Relaxed crystal structures

ZnScGaTiO6 (P-1), relaxed in r2SCAN:
{"group": "P-1", "cell": {"a": 6.558, "b": 6.265, "c": 5.912, "alpha": 89.45, "beta": 103.47, "gamma": 75.59}, "sites": [["Ga", "2i", 0.1722, 0.9507, 0.7831], ["Zn", "2i", 0.1718, 0.4544, 0.7761], ["Sc", "2i", 0.3136, 0.1717, 0.3103], ["Ti", "2i", 0.3134, 0.6634, 0.3007], ["O", "2i", 0.3263, 0.9016, 0.0975], ["O", "2i", 0.3176, 0.4413, 0.107], ["O", "2i", 0.3407, 0.9118, 0.5663], ["O", "2i", 0.3573, 0.4173, 0.558], ["O", "2i", 0.9934, 0.2443, 0.261], ["O", "2i", 1.0022, 0.761, 0.2541]]}

CdSc2Ga4TiO12 (P-1), relaxed in r2SCAN:
{"group": "P-1", "cell": {"a": 12.786, "b": 6.366, "c": 5.942, "alpha": 89.85, "beta": 102.55, "gamma": 89.67}, "sites": [["Ga", "2i", 0.8373, 0.8611, 0.2812], ["Ga", "2i", 0.8394, 0.3781, 0.2882], ["Cd", "2i", 0.9064, 0.1203, 0.8083], ["Ti", "2i", 0.9093, 0.6254, 0.8012], ["O", "2i", 0.9129, 0.8333, 0.5855], ["O", "2i", 0.9029, 0.406, 0.5961], ["O", "2i", 0.9141, 0.8418, 0.0556], ["O", "2i", 0.9306, 0.3965, 0.0859], ["O", "2i", 0.7322, 0.122, 0.7611], ["O", "2i", 0.7456, 0.6227, 0.7572], ["Ga", "2i", 0.6612, 0.8715, 0.7142], ["Ga", "2i", 0.6627, 0.3754, 0.7119], ["Sc", "2i", 0.5966, 0.1239, 0.1921], ["Sc", "2i", 0.5908, 0.6238, 0.1912], ["O", "2i", 0.5943, 0.8735, 0.4074], ["O", "2i", 0.5927, 0.3732, 0.4074], ["O", "2i", 0.5762, 0.8716, 0.9324], ["O", "2i", 0.5799, 0.3771, 0.9344], ["O", "2i", 0.7684, 0.1216, 0.2607], ["O", "2i", 0.7554, 0.6192, 0.2399]]}

Cd2ScTaO6 (P-31c), relaxed in HSEsol:
{"group": "P-31c", "cell": {"a": 5.353, "c": 9.945}, "sites": [["Ta", "2a", 0, 0, 0.25], ["Sc", "2c", "1/3", "2/3", 0.25], ["Cd", "4f", "1/3", "2/3", 0.5507], ["O", "12i", 0.2861, 0.3238, 0.1369]]}

ZnScGaTiO6 (P2/m), relaxed in r2SCAN:
{"group": "P2/m", "cell": {"a": 12.737, "b": 3.095, "c": 5.963, "beta": 103.62}, "sites": [["Zn", "2m", 0.0891, 0, 0.7801], ["Ti", "2n", 0.1505, 0.5, 0.3012], ["O", "2m", 0.1601, 0, 0.1108], ["O", "2m", 0.171, 0, 0.5437], ["O", "2n", 0.0057, 0.5, 0.2585], ["Ga", "2n", 0.5932, 0.5, 0.7953], ["Sc", "2m", 0.3418, 0, 0.6805], ["O", "2n", 0.6631, 0.5, 0.1007], ["O", "2n", 0.6763, 0.5, 0.578], ["O", "2m", 0.4889, 0, 0.2543]]}

ZnSc3Ga5TiO15 (C2/m), relaxed in r2SCAN:
{"group": "C2/m", "cell": {"a": 61.675, "b": 3.115, "c": 5.926, "beta": 92.26}, "sites": [["Zn", "4i", 0.0175, 0, 0.2421], ["Sc", "4i", 0.0685, 0, 0.0396], ["Sc", "4i", 0.1325, 0, 0.5449], ["Sc", "4i", 0.3291, 0, 0.1422], ["Ga", "4i", 0.185, 0, 0.354], ["Ga", "4i", 0.2208, 0, 0.867], ["Ga", "4i", 0.2675, 0, 0.6437], ["Ga", "4i", 0.3812, 0, 0.9518], ["Ga", "4i", 0.4178, 0, 0.4636], ["Ti", "4i", 0.4696, 0, 0.2632], ["O", "4i", 0.0322, 0, 0.5429], ["O", "4i", 0.0344, 0, 0.9726], ["O", "4i", 0.0985, 0, 0.5516], ["O", "4i", 0.1025, 0, 0.0328], ["O", "4i", 0.1677, 0, 0.6031], ["O", "4i", 0.1706, 0, 0.0783], ["O", "4i", 0.2337, 0, 0.1531], ["O", "4i", 0.2354, 0, 0.5957], ["O", "4i", 0.2954, 0, 0.1469], ["O", "4i", 0.2987, 0, 0.6308], ["O", "4i", 0.3641, 0, 0.2021], ["O", "4i", 0.3672, 0, 0.6743], ["O", "4i", 0.4321, 0, 0.7399], ["O", "4i", 0.4349, 0, 0.2127], ["O", "4i", 0.4987, 0, 0.2441]]}

MgScGaTiO6 (P2/m), relaxed in r2SCAN:
{"group": "P2/m", "cell": {"a": 12.694, "b": 3.096, "c": 6.012, "beta": 104.09}, "sites": [["Mg", "2m", 0.0899, 0, 0.7842], ["Ti", "2n", 0.1496, 0.5, 0.3047], ["O", "2m", 0.1597, 0, 0.1151], ["O", "2m", 0.1713, 0, 0.5452], ["O", "2n", 0.0044, 0.5, 0.2595], ["Ga", "2n", 0.5955, 0.5, 0.798], ["Sc", "2m", 0.3428, 0, 0.6787], ["O", "2n", 0.6654, 0.5, 0.1032], ["O", "2n", 0.6753, 0.5, 0.5767], ["O", "2m", 0.4872, 0, 0.2514]]}

ZnScGaTiO6 (P21/m), relaxed in r2SCAN:
{"group": "P2_1/m", "cell": {"a": 12.799, "b": 3.12, "c": 5.982, "beta": 103.65}, "sites": [["Ga", "2e", 0.8442, 0.75, 0.2935], ["Ti", "2e", 0.901, 0.25, 0.8129], ["O", "2e", 0.9167, 0.75, 0.6148], ["O", "2e", 0.9251, 0.75, 0.0603], ["O", "2e", 0.7631, 0.25, 0.7716], ["Zn", "2e", 0.6566, 0.75, 0.7153], ["Sc", "2e", 0.5906, 0.25, 0.1903], ["O", "2e", 0.6007, 0.75, 0.4025], ["O", "2e", 0.579, 0.75, 0.9422], ["O", "2e", 0.7708, 0.25, 0.2553]]}

ZnScGaTiO6 (P21/m), relaxed in r2SCAN:
{"group": "P2_1/m", "cell": {"a": 12.665, "b": 3.121, "c": 5.987, "beta": 104.41}, "sites": [["Zn", "2e", 0.8399, 0.75, 0.288], ["Ti", "2e", 0.9107, 0.25, 0.8119], ["O", "2e", 0.9159, 0.75, 0.6316], ["O", "2e", 0.929, 0.75, 0.0579], ["O", "2e", 0.7548, 0.25, 0.7748], ["Ga", "2e", 0.6648, 0.75, 0.7278], ["Sc", "2e", 0.5986, 0.25, 0.2028], ["O", "2e", 0.5949, 0.75, 0.4247], ["O", "2e", 0.5813, 0.75, 0.9373], ["O", "2e", 0.7583, 0.25, 0.2589]]}

ZnSc3InGa4TiO15 (C2), relaxed in r2SCAN:
{"group": "C2", "cell": {"a": 64.039, "b": 3.152, "c": 5.97, "beta": 102.7}, "sites": [["Zn", "4c", 0.0173, 0.0058, 0.7768], ["Ti", "4c", 0.0296, 0.5318, 0.294], ["O", "4c", 0.0314, 1.009, 0.1055], ["O", "4c", 0.0335, 0.9922, 0.5367], ["O", "4c", 0.0009, 0.5047, 0.257], ["Ga", "4c", 0.0799, 0.4997, 0.1878], ["Sc", "4c", 0.0671, 0.0009, 0.6674], ["O", "4c", 0.0663, 0.5004, 0.8838], ["O", "4c", 0.0636, 0.5012, 0.4099], ["O", "4c", 0.1006, 0.0001, 0.7252], ["Ga", "4c", 0.1163, 0.5001, 0.7712], ["Sc", "4c", 0.1292, 0, 0.2921], ["O", "4c", 0.1297, 0.5, 0.076], ["O", "4c", 0.1327, 0.5, 0.5495], ["O", "4c", 0.0957, -0.0002, 0.2338], ["Ga", "4c", 0.1801, 0, 0.1924], ["Sc", "4c", 0.1672, 0.5, 0.6712], ["O", "4c", 0.1667, 0, 0.8875], ["O", "4c", 0.1637, 0, 0.4141], ["O", "4c", 0.2007, 0.5, 0.7311], ["Ga", "4c", 0.2165, 0, 0.7794], ["In", "4c", 0.2303, 0.5, 0.3042], ["O", "4c", 0.2312, 0, 0.0769], ["O", "4c", 0.2338, 0, 0.5659], ["O", "4c", 0.1958, 0.5, 0.2395]]}

ZnSc3InGa4TiO15 (C2/m), relaxed in r2SCAN:
{"group": "C2/m", "cell": {"a": 62.53, "b": 3.149, "c": 5.975, "beta": 92.04}, "sites": [["Zn", "4i", 0.0177, 0, 0.2406], ["Sc", "4i", 0.1308, 0, 0.5431], ["Sc", "4i", 0.269, 0, 0.6521], ["Sc", "4i", 0.3311, 0, 0.1541], ["In", "4i", 0.0681, 0, 0.034], ["Ga", "4i", 0.1818, 0, 0.3415], ["Ga", "4i", 0.2181, 0, 0.8526], ["Ga", "4i", 0.3818, 0, 0.9523], ["Ga", "4i", 0.4186, 0, 0.4672], ["Ti", "4i", 0.4707, 0, 0.2674], ["O", "4i", 0.0312, 0, 0.5433], ["O", "4i", 0.0333, 0, 0.967], ["O", "4i", 0.0973, 0, 0.5491], ["O", "4i", 0.1025, 0, 0.0318], ["O", "4i", 0.1654, 0, 0.5956], ["O", "4i", 0.1684, 0, 0.0634], ["O", "4i", 0.2315, 0, 0.1306], ["O", "4i", 0.2345, 0, 0.5985], ["O", "4i", 0.2977, 0, 0.162], ["O", "4i", 0.3024, 0, 0.6439], ["O", "4i", 0.3656, 0, 0.2071], ["O", "4i", 0.3685, 0, 0.674], ["O", "4i", 0.4335, 0, 0.7348], ["O", "4i", 0.4359, 0, 0.2201], ["O", "4i", 0.4992, 0, 0.2455]]}

ZnSc3InGa4TiO15 (P21), relaxed in r2SCAN:
{"group": "P2_1", "cell": {"a": 5.695, "b": 11.618, "c": 8.716, "beta": 109.51}, "sites": [["Ti", "2a", 0.0022, 0.0262, -0.0062], ["Sc", "2a", 0.4027, 0.9748, 0.8032], ["Sc", "2a", 0.5905, 0.9768, 0.1982], ["Sc", "2a", 0.8002, 0.0162, 0.603], ["In", "2a", 0.1937, 0.0147, 0.3974], ["Zn", "2a", 0.2545, 0.2552, 0.1971], ["Ga", "2a", 0.6646, 0.2456, 0.0019], ["Ga", "2a", 0.0633, 0.2542, 0.8023], ["Ga", "2a", 0.4644, 0.2495, 0.5999], ["Ga", "2a", 0.8647, 0.2507, 0.3983], ["O", "2a", 0.9792, 0.2167, 0.9872], ["O", "2a", 0.3982, 0.2735, 0.8026], ["O", "2a", 0.603, 0.2773, 0.197], ["O", "2a", 0.8027, 0.233, 0.6012], ["O", "2a", 0.196, 0.2297, 0.4057], ["O", "2a", 0.272, 0.0787, 0.1856], ["O", "2a", 0.6573, 0.0771, 0.0043], ["O", "2a", 0.0968, 0.0836, 0.8068], ["O", "2a", 0.4675, 0.0837, 0.623], ["O", "2a", 0.8283, 0.0842, 0.3816], ["O", "2a", 0.2251, 0.4277, 0.182], ["O", "2a", 0.7123, 0.4152, 0.0012], ["O", "2a", 0.0546, 0.4175, 0.8186], ["O", "2a", 0.468, 0.414, 0.5831], ["O", "2a", 0.8901, 0.4164, 0.4127]]}
